Relaxed crystal structures

YI2Cl (C2/m), relaxed in r2SCAN+rVV10:
{"group": "C2/m", "cell": {"a": 7.493, "b": 12.345, "c": 7.292, "beta": 108.68}, "sites": [["Y", "4g", 0, 0.1608, 0], ["I", "8j", 0.2491, 0.1687, 0.7462], ["Cl", "4i", 0.1931, 0, 0.2131]]}

YBr2Cl (C2/m), relaxed in r2SCAN+rVV10:
{"group": "C2/m", "cell": {"a": 7.109, "b": 11.927, "c": 6.704, "beta": 110.08}, "sites": [["Y", "4g", 0, 0.165, 0], ["Br", "8j", 0.2443, 0.1717, 0.7505], ["Cl", "4i", 0.209, 0, 0.237]]}

ScI2Br (C2/m), relaxed in r2SCAN+rVV10:
{"group": "C2/m", "cell": {"a": 7.131, "b": 11.962, "c": 7.17, "beta": 108.72}, "sites": [["Sc", "4g", 0, 0.1618, 0], ["I", "8j", 0.2486, 0.1712, 0.7541], ["Br", "4i", 0.2122, 0, 0.2244]]}

ScCl3 (C2/m), relaxed in r2SCAN+rVV10:
{"group": "C2/m", "cell": {"a": 6.356, "b": 10.989, "c": 6.255, "beta": 109.59}, "sites": [["Sc", "4g", 0, 0.1664, 0], ["Cl", "8j", 0.2441, 0.1775, 0.7619], ["Cl", "4i", 0.2212, 0, 0.2424]]}

YCl3 (C2/m), relaxed in r2SCAN+rVV10:
{"group": "C2/m", "cell": {"a": 6.855, "b": 11.826, "c": 6.332, "beta": 110.98}, "sites": [["Y", "4g", 0, 0.1663, 0], ["Cl", "8j", 0.2408, 0.178, 0.755], ["Cl", "4i", 0.22, 0, 0.2527]]}
